Relaxed structures: amorphous Ca70Zr20Cu5La5

A learned potential made each cell by melting and quenching, and DFT then relaxed it at 0 K.

A cell of the glass, with its volume free (70 Ca, 5 Cu, 5 La and 20 Zr atoms), relaxed in r2SCAN:
100
Lattice="15.5174 0 0 0 15.5174 0 0 0 15.5174" pbc="T T T"
Ca 14.359 6.331 0.411
Ca 10.442 7.111 0.493
Ca 9.142 14.131 0.459
Ca 2.425 11.036 0.565
Ca 13.798 10.302 0.708
La 5.554 13.253 0.783
Ca 2.744 7.21 1.017
Ca 1.307 3.726 1.06
Ca 3.154 0.554 1.157
Ca 14.302 1.212 1.277
Ca 6.821 5.916 1.279
Ca 6.086 9.568 1.555
Ca 6.955 1.528 1.853
Ca 12.671 13.51 1.934
Ca 10.16 10.732 2.112
Ca 10.636 0.778 3.108
Ca 9.492 4.297 3.189
Ca 0.874 13.67 3.205
Ca 13.108 3.9 3.404
Ca 4.426 3.817 3.549
Ca 12.616 7.816 3.518
Ca 0.888 9.477 3.687
Ca 7.456 12.957 3.756
Ca 0.74 5.863 4.02
Ca 8.552 7.895 4.136
Ca 3.959 11.461 4.089
Ca 4.493 7.52 4.449
Ca 1.22 2.077 4.489
Ca 4.332 15.221 4.558
Ca 13.397 11.333 4.717
Ca 13.652 0.052 5.346
Ca 7.711 0.827 5.587
Ca 10.374 13.522 5.731
Ca 7.425 4.788 6.064
Ca 10.796 2.466 6.495
Ca 11.065 6.142 6.479
Ca 6.942 10.371 6.452
Ca 0.867 12.18 6.634
Cu 7.629 13.364 6.697
Ca 14.559 8.018 6.797
Ca 10.73 9.91 6.806
Ca 14.43 3.985 6.962
Cu 8.653 7.606 7.11
Ca 4.499 2.382 7.281
Ca 2.425 5.595 7.338
La 3.049 9.517 7.419
La 4.69 13.06 7.515
Ca 1.349 0.05 7.686
Ca 5.808 7.096 8.067
Ca 13.027 13.146 8.233
Zr 6.936 15.081 8.537
Zr 9.934 15.428 8.595
Zr 8.796 12.561 9.091
Ca 13.199 1.173 9.223
Ca 7.862 2.766 9.33
Zr 8.534 9.271 9.295
Zr 8.864 6.316 9.444
Zr 11.415 7.887 9.446
Ca 14.7 10.161 9.622
Ca 11.62 4.457 9.679
Zr 5.324 10.042 9.817
Ca 1.172 3.033 9.971
Ca 14.753 6.344 10.291
Ca 4.297 0.391 10.448
Zr 11.037 10.757 10.363
Ca 2.419 11.928 10.377
Zr 5.955 12.842 10.556
Ca 2.836 7.865 10.658
Zr 11.173 14.104 10.71
Ca 4.723 4.445 10.923
Zr 8.19 14.8 11.074
Zr 6.703 7.703 11.21
Ca 15.492 14.718 11.208
Ca 10.391 1.859 11.726
Zr 7.752 10.639 11.801
Zr 9.728 8.174 11.912
Zr 12.761 8.75 11.879
Zr 9.864 12.625 12.636
Ca 13.333 11.915 12.697
Ca 8.068 4.971 12.949
Ca 14.043 2.769 12.98
Ca 11.839 5.762 12.985
Ca 1.527 5.436 13.211
La 4.92 10.62 13.174
Ca 2.034 1.697 13.358
Ca 0.396 9.103 13.371
Ca 3.547 13.931 13.356
Cu 9.33 15.297 13.378
Zr 6.907 13.227 13.474
Ca 6.593 1.107 13.575
La 5.035 7.602 13.782
Ca 12.202 15.014 14.022
Zr 7.82 8.293 14.142
Zr 10.86 9.912 14.071
Cu 12.874 8.201 14.407
Zr 8.102 11.07 14.827
Ca 4.595 3.903 14.921
Ca 0.238 13.815 14.952
Cu 11.326 12.221 15.179
Ca 10.387 2.676 15.346

A cell of the glass, with its volume free (70 Ca, 5 Cu, 5 La and 20 Zr atoms), relaxed in r2SCAN:
100
Lattice="15.5652 0 0 0 15.5652 0 0 0 15.5652" pbc="T T T"
Ca 6.668 8.749 0.289
Ca 2.149 0.659 0.677
Ca 6.454 15.323 0.707
Ca 9.85 1.88 0.852
Ca 12.278 12.69 0.893
Ca 13.786 0.562 1.026
Ca 12.637 6.195 1.269
Ca 9.947 9.271 1.325
Ca 4.059 6.14 1.439
Ca 0.687 8.115 1.353
Ca 0.471 3.963 1.576
Ca 0.453 12.518 1.711
Ca 7.86 5.523 2.028
Ca 7.193 12.011 2.007
Ca 4.591 2.685 2.63
Ca 3.753 10.386 2.651
Ca 13.128 9.602 2.882
La 4.126 14.12 3.336
Ca 9.851 14.615 3.625
Ca 12.682 3.07 3.711
Ca 0.516 0.61 4.146
Zr 6.485 0.466 4.3
Ca 6.942 8.953 4.269
Ca 10.649 6.699 4.396
Ca 8.938 2.867 4.546
Ca 0.578 9.926 4.5
Ca 14.815 6.185 4.605
Cu 3.633 1.031 4.834
Ca 3.282 7.449 4.83
La 13.717 13.07 4.873
Ca 10.18 10.854 4.963
Ca 6.066 5.155 5.138
Zr 7.218 13.14 5.213
Ca 2.372 3.827 5.445
Zr 1.843 12.944 5.475
Zr 4.791 11.523 5.947
Zr 4.616 14.52 6.418
Zr 8.15 0.052 6.548
Ca 13.133 9.022 6.575
Ca 11.813 0.495 6.673
Zr 2.557 10.188 6.988
Ca 5.461 2.125 7.189
Ca 8.292 7.036 7.233
Zr 9.476 13.154 7.202
Ca 14.725 2.885 7.33
Zr 5.258 8.811 7.293
La 2.007 0.494 7.352
Zr 15.555 11.412 7.465
Zr 15.221 14.203 7.502
Zr 7.482 10.725 7.556
Ca 12.055 5.684 7.916
Ca 1.117 7.245 7.876
Zr 6.675 13.474 8.205
Ca 8.857 3.095 8.252
La 12.373 12.459 8.263
Zr 2.594 13.018 8.369
Ca 4.689 5.725 8.619
Zr 4.816 11.192 9.119
Cu 7.061 0.523 9.245
Ca 10.454 9.214 9.225
Cu 3.66 8.504 9.289
Zr 4.44 15.247 9.7
Ca 9.946 15.387 9.798
Zr 1.896 10.396 9.927
La 14.148 0.206 10.01
Ca 2.396 2.892 10.028
Ca 14.264 9.142 10.257
Zr 15.536 12.677 10.255
Ca 12.029 3.036 10.505
Ca 15.051 5.008 10.476
Ca 6.459 8.724 10.489
Ca 8.618 12.106 10.565
Zr 1.556 15.128 10.552
Ca 8.83 5.814 10.713
Cu 5.659 13.185 10.837
Ca 5.97 2.941 10.96
Ca 2.578 7.106 11.465
Zr 3.036 12.724 11.465
Cu 3.803 9.922 11.675
Ca 12.09 6.664 11.986
Ca 12.32 12.004 12.085
Ca 7.152 15.148 12.313
Ca 9.227 2.631 12.652
Ca 3.753 0.393 12.996
Ca 0.018 2.086 12.993
Ca 9.37 9.25 13.022
Ca 6 11.369 13.132
Ca 6.01 6.316 13.21
Ca 0.688 10.513 13.154
Ca 11.819 15.532 13.293
Ca 15.537 14.043 13.537
Ca 15.391 6.347 13.917
Ca 2.932 4.145 13.966
Ca 12.639 3.582 14.298
Ca 9.554 5.861 14.546
Ca 3.416 8.891 14.479
Ca 9.253 12.854 14.526
Ca 12.999 9.308 14.628
Ca 6.371 3.121 14.936
Ca 3.533 12.785 15.162

A cell of the glass, with its volume free (70 Ca, 5 Cu, 5 La and 20 Zr atoms), relaxed in r2SCAN:
100
Lattice="15.5005 0 0 0 15.5005 0 0 0 15.5005" pbc="T T T"
Ca 4.496 3.776 0.294
Cu 2.395 9.349 0.591
Ca 15.303 10.458 0.632
Ca 7.665 9.602 0.78
Ca 0.878 14.166 0.818
Cu 4.015 0.216 0.919
Ca 11.701 9.918 0.996
Ca 13.791 6.772 1.076
Ca 12.983 1.02 1.258
Cu 2.025 4.914 1.918
Ca 6.422 13.344 1.974
Ca 7.47 5.337 2.227
Ca 4.799 7.7 2.21
Ca 2.096 1.931 2.437
Ca 11.192 4.185 2.37
Ca 3.602 11.103 2.4
Ca 6.122 1.591 2.676
Ca 9.692 12.178 2.8
Ca 1.329 7.742 2.928
Ca 13.138 12.982 2.934
Ca 9.609 0.653 3.065
Ca 14.949 4.105 3.543
Ca 3.386 14.548 3.606
Ca 9.832 7.781 3.671
Ca 3.839 4.742 4.217
Ca 13.443 9.16 4.279
Ca 6.891 10.026 4.465
Ca 0.801 11.549 4.715
Ca 14.597 0.266 4.814
La 8.862 3.648 5.318
Zr 11.748 2.113 5.461
Ca 7.721 13.749 5.56
Zr 11.077 14.55 5.572
Ca 12.243 5.711 5.724
Ca 6.593 6.633 6.054
Ca 3.434 8.643 6.149
Ca 10.472 10.898 6.126
Ca 4.483 12.156 6.193
Ca 5.276 1.13 6.282
Ca 1.78 2.494 6.348
Ca 0.427 6.481 6.294
Ca 1.883 14.448 6.931
Zr 9.379 0.936 7.056
Ca 13.54 12.848 7.172
Ca 14.197 3.377 7.789
Zr 12.277 0.552 7.895
Ca 9.713 7.166 7.891
Zr 10.819 3.297 8.199
Ca 3.655 5.114 8.169
Ca 13.342 8.966 8.159
Ca 7.169 10.454 8.413
Zr 10.39 13.826 8.541
Ca 1.206 11.029 8.623
Ca 7.199 3.291 8.679
La 7.09 14.619 9.069
La 4.085 13.243 9.583
Ca 15.496 15.496 9.623
Ca 3.641 1.475 9.795
Ca 0.831 7.245 9.802
Ca 4.101 9.193 9.906
Ca 10.52 10.773 9.935
Zr 9.746 0.983 10.143
Ca 12.644 5.878 10.195
Ca 6.56 6.644 10.207
Zr 12.296 2.453 10.68
Ca 13.77 12.08 10.79
Zr 12.381 15.06 10.757
Ca 0.442 3.448 11.064
Zr 7.524 12.36 11.308
Ca 9.47 4.136 11.661
Ca 9.593 7.844 11.657
Zr 10.349 13.664 11.853
Ca 3.474 5.413 11.987
Zr 4.53 11.678 12.294
Zr 5.283 14.522 12.31
Ca 6.179 2.67 12.366
Zr 7.982 15.272 12.427
Zr 6.627 9.634 12.508
Ca 1.48 13.314 12.461
Cu 4.343 8.275 12.704
Ca 1.582 9.62 12.75
Ca 12.961 9.137 12.853
Zr 10.809 0.936 12.955
Ca 15.069 6.348 13.089
Ca 14.403 0.749 13.193
Ca 9.695 10.862 13.651
Ca 2.853 1.088 13.758
Ca 12.404 3.943 13.96
La 6.562 6.75 13.995
Zr 6.69 12.426 14.173
Ca 12.967 13.063 14.272
Zr 4.551 10.09 14.77
Zr 6.309 0.073 14.932
Cu 2.245 11.519 14.865
Zr 4.054 13.412 14.953
Ca 2.573 6.805 15.094
Ca 10.203 6.771 15.107
La 9.533 14.283 15.199
Ca 8.684 2.733 15.259
Ca 0.427 3.64 15.313

A cell of the glass, with its volume free (70 Ca, 5 Cu, 5 La and 20 Zr atoms), relaxed in r2SCAN:
100
Lattice="15.5391 0 0 0 15.5391 0 0 0 15.5391" pbc="T T T"
Ca 13.458 8.065 0.086
Cu 9.299 3.929 0.262
Ca 2.242 4.997 0.567
Ca 8.853 7.173 0.761
Ca 1.16 14.297 1.148
Ca 11.901 4.906 1.187
Ca 14.655 2.333 1.288
Ca 6.111 4.646 1.302
Ca 10.988 1.328 1.37
Ca 10.843 10.512 1.456
Ca 3.542 1.451 1.685
Ca 1.248 9.689 1.728
Ca 4.948 13.35 1.82
Ca 8.719 13.595 1.913
Ca 12.876 13.817 2.226
Ca 14.988 6.285 3.147
Ca 9.135 3.875 3.376
Ca 7.46 9.712 3.381
Ca 3.54 7.251 3.529
Ca 6.495 0.982 3.768
Ca 13.662 10.329 3.884
Ca 11.006 7.593 4.144
Ca 0.917 1.61 4.307
Ca 4.195 3.832 4.282
Ca 4.037 10.773 4.413
Ca 1.053 12.664 4.543
Zr 3.559 14.984 4.65
Ca 10.059 0.184 4.753
Ca 12.868 3.407 4.757
Ca 6.885 6.369 5.047
Ca 10.424 11.898 5.028
Ca 6.773 13.176 5.017
Ca 0.884 8.895 5.716
Ca 13.69 15.062 5.718
Ca 1.271 5.063 6.285
Cu 3.585 12.927 6.276
Zr 3.315 1.849 6.653
Ca 7.247 2.88 6.674
Zr 1.529 15.006 6.966
Ca 10.09 5.382 7.053
Ca 8.499 9.148 7.09
Cu 2.61 10.87 7.127
Ca 13.586 6.542 7.203
Zr 5.024 15.154 7.203
Ca 4.437 8.366 7.388
Ca 11.132 1.86 7.775
Ca 12.306 9.844 7.84
Ca 5.822 11.617 7.881
Ca 8.208 14.936 7.936
La 4.166 4.603 8.023
Ca 15.122 12.185 7.955
La 15.48 2.061 8.188
Ca 11.458 13.524 8.169
Zr 2.801 12.9 8.928
Zr 2.987 0.391 9.239
Ca 7.053 6.213 9.213
Ca 1.263 9.142 9.243
Zr 5.72 1.68 9.348
Cu 6.632 9.136 9.566
Zr 2.432 3.343 9.843
Zr 5.575 14.341 10.034
Ca 10.275 7.646 10.095
Ca 0.374 5.729 10.216
Ca 12.53 4.282 10.316
Ca 8.731 11.363 10.279
Zr 0.534 14.63 10.268
Ca 8.748 3.234 10.359
Ca 12.899 0.414 10.601
La 4.527 10.632 11.063
Ca 3.932 6.87 11.191
Ca 9.327 15.199 11.245
Zr 5.128 3.757 11.307
Ca 12.781 12.303 11.339
Ca 13.66 8.459 11.535
Zr 0.241 1.956 11.713
Zr 3.236 1.187 11.898
La 0.807 11.608 11.851
Zr 3.406 13.479 11.866
Zr 6.249 1.075 12.232
Ca 7.265 8.264 12.429
Zr 2.306 4.104 12.676
Ca 6.765 13.26 13.16
Zr 1.27 14.782 13.225
Ca 10.876 6.11 13.358
Ca 10.591 9.921 13.394
Ca 10.985 2.366 13.502
Ca 7.473 4.654 13.515
Ca 1.372 8.015 13.584
Ca 14.501 4.572 13.76
Cu 4.51 5.442 13.829
La 13.934 15.389 14.011
Zr 4.556 2.728 14.142
Ca 10.635 13.683 14.346
Zr 4.219 15.269 14.282
Zr 1.663 1.775 14.445
Ca 3.262 11.572 14.613
Ca 14.272 11.631 14.944
Ca 7.539 1.161 15.4
Ca 4.792 7.95 15.427
Ca 7.32 10.709 15.404

A cell of the glass, with its volume free (70 Ca, 5 Cu, 5 La and 20 Zr atoms), relaxed in r2SCAN:
100
Lattice="15.5018 0 0 0 15.5018 0 0 0 15.5018" pbc="T T T"
Ca 15.105 7.635 0.026
Zr 5.451 14.98 0.146
Zr 3.529 2.365 0.64
La 13.474 2.896 0.552
Ca 11.196 7.47 0.752
Zr 6.844 2.5 0.89
Ca 7.433 8.371 1.024
Zr 0.86 1.492 1.328
Zr 2.645 14.78 1.269
Ca 8.967 11.538 1.52
Ca 12.737 10.733 1.597
Ca 4.931 11.565 1.61
Ca 14.352 14.361 1.722
Ca 3.041 8.017 1.811
Ca 1.061 11.529 1.831
Ca 10.297 1.657 1.918
Cu 4.961 0.982 2.396
Ca 0.945 4.773 2.385
Ca 7.73 14.803 2.453
Ca 4.883 4.886 2.598
Ca 8.627 5.227 2.981
Ca 12.406 5.136 3.416
Ca 11.198 13.971 3.761
Ca 15.073 8.089 3.975
Ca 14.084 1.669 4.171
Ca 2.699 2.065 4.214
Ca 10.333 8.769 4.18
Ca 4.582 14.271 4.16
Ca 6.736 2.278 4.368
Ca 6.023 8.239 4.362
Ca 1.026 14.274 4.793
Ca 14.076 11.516 4.92
Ca 7.158 11.563 5.011
Ca 2.675 10.597 5.072
Ca 10.472 2.081 5.478
Ca 3.11 6.078 5.629
Ca 15.082 4.781 6.134
Ca 7.833 14.905 6.382
Ca 6.792 5.363 6.527
Ca 10.597 11.803 6.553
Ca 13.194 14.484 6.924
Ca 10.782 5.576 7.06
Ca 12.902 8.84 7.323
Ca 4.596 1.999 7.463
Ca 8.615 8.741 7.595
Ca 3.984 13.596 7.7
Ca 5.061 9.779 7.769
Ca 1.12 8.104 7.913
Ca 12.985 2.46 8.198
Ca 1.013 0.479 8.427
Ca 0.281 11.883 8.368
La 8.241 2.602 8.456
Ca 7.907 12.309 8.958
Ca 1.882 3.967 9.119
Ca 10.29 15.329 9.177
Ca 4.438 6.459 9.385
Zr 6.452 0.129 9.618
Ca 14.003 5.948 9.553
Ca 7.792 5.93 10.091
Ca 11.856 11.694 10.057
Ca 10.898 8.05 10.519
Zr 5.659 3.124 10.59
Ca 2.916 9.788 10.746
Ca 13.734 14.824 10.703
Ca 10.738 4.03 10.764
Zr 3.841 0.658 10.857
La 4.963 12.778 10.96
Ca 6.958 9.578 11.328
Ca 14.52 9.252 11.39
Cu 1.211 0.921 11.531
Ca 14.644 2.916 11.47
Zr 8.076 1.35 11.583
Ca 1.467 13.371 11.723
Ca 1.64 6.456 12.144
Zr 2.881 3.123 12.259
Ca 9.04 13.574 12.286
Zr 5.234 5.267 12.544
Zr 5.992 14.853 12.778
Ca 11.342 1.388 12.958
Zr 7.916 3.733 12.961
Cu 4.429 10.85 12.972
Ca 12.807 5.813 13.218
Ca 8.656 7.004 13.386
Zr 5.397 2.338 13.664
Ca 10.348 10.373 13.736
Zr 2.913 0.377 13.846
Ca 13.945 12.121 13.787
Ca 15.022 0.227 13.992
Ca 4.826 8.26 14.009
Ca 1.744 10.351 14.11
Zr 6.556 11.965 14.148
Zr 3.739 13.052 14.281
Zr 8.192 0.847 14.483
La 0.719 3.769 14.512
Zr 3.507 5.109 14.752
Cu 1.091 13.472 14.972
La 9.885 4.159 15.123
Zr 6.506 5.207 15.207
Cu 8.084 13.752 15.193
Ca 11.056 14.09 15.337

A cell of the glass, with its volume free (70 Ca, 5 Cu, 5 La and 20 Zr atoms), relaxed in r2SCAN:
100
Lattice="15.5294 0 0 0 15.5294 0 0 0 15.5294" pbc="T T T"
Ca 15.401 12.771 0.029
Ca 15.475 6.37 0.121
La 7.72 7.438 0.251
Ca 2.966 0.022 0.453
Zr 15.24 1.434 0.857
Zr 12.373 4.998 1.512
Ca 9.056 0.714 1.72
Zr 12.447 2.185 1.783
La 9.414 4.168 1.754
Zr 10.438 7.336 2.127
Ca 12.454 10.495 2.076
Cu 0.624 14.826 2.124
Ca 6.353 13.509 2.319
Ca 12.846 14.347 2.293
Ca 2.957 12.5 2.353
Ca 5.424 1.854 2.511
Ca 2.888 5.846 2.494
Ca 0.613 9.233 2.487
Ca 4.856 9.182 2.48
La 8.582 9.993 2.524
Zr 15.14 4.133 2.597
La 6.736 5.839 2.649
Zr 1.857 2.586 2.655
Zr 13.437 6.859 3.098
Zr 14.606 1.239 3.813
Ca 9.616 13.402 3.967
Zr 2.074 0.354 4.113
Ca 0.055 12.885 4.201
Zr 10.82 5.599 4.542
Zr 13.109 3.793 4.578
Zr 11.549 8.404 4.597
La 10.96 1.546 4.895
Ca 8.31 7.637 5.26
Ca 3.976 3.408 5.377
Ca 0.97 6.516 5.365
Ca 7.918 3.73 5.454
Ca 2.713 10.188 5.53
Ca 6.468 11.258 5.536
Ca 6.896 0.012 5.741
Zr 0.554 2.952 5.656
Ca 14.176 9.795 5.723
Ca 4.814 7.098 5.78
Zr 13.349 6.346 6.112
Ca 10.312 10.762 6.117
Ca 3.627 13.934 6.201
Ca 12.587 13.918 6.353
Zr 0.198 15.411 6.458
Cu 2.577 1.17 6.809
Zr 13.522 1.897 7.01
Zr 11.409 4.206 7.237
Cu 9.205 5.714 7.345
Zr 10.993 7.727 7.516
Ca 0.688 12.039 7.933
Ca 9.007 13.121 8.222
Zr 14.429 4.373 8.262
Ca 9.392 1.515 8.377
Ca 2.294 4.874 8.416
Zr 0.583 1.894 8.529
Ca 6.592 5.236 8.531
Ca 4.77 1.944 8.599
Ca 7.492 8.812 8.715
Ca 14.85 8.007 8.909
Ca 3.132 8.418 8.885
Cu 9.972 10.155 8.888
Cu 12.5 6.147 8.967
Ca 4.75 11.732 9.037
Ca 12.61 11.211 9.063
Ca 2.395 14.843 9.678
Ca 14.085 14.718 9.762
Ca 10.094 5.105 10.218
Ca 6.432 14.693 10.386
Ca 12.66 2.455 10.504
Ca 11.167 8.577 11.003
Ca 7.461 2.687 11.405
Ca 0.823 3.458 11.435
Ca 4.435 5.142 11.545
Ca 0.713 11.163 11.501
Ca 8.401 11.371 11.537
Ca 13.601 5.963 11.646
Ca 10.085 14.989 11.611
Ca 4.86 9.348 11.994
Ca 1.459 7.272 12.237
Ca 7.684 6.934 12.258
Ca 3.999 1.459 12.371
Ca 12.515 12.226 12.688
Ca 0.443 0.071 12.961
Ca 3.792 13.092 12.952
Ca 10.142 2.648 13.97
Ca 13.945 9.131 14.107
Ca 13.78 3.441 14.246
Ca 10.985 6.234 14.249
Ca 6.899 15.311 14.242
Ca 12.614 15.516 14.415
Ca 10.133 9.686 14.518
Ca 6.35 3.761 14.865
Ca 4.321 6.914 14.854
Ca 2.353 9.985 14.868
Ca 2.214 3.586 14.95
Ca 6.342 11.031 14.982
Ca 9.798 13.099 15.456
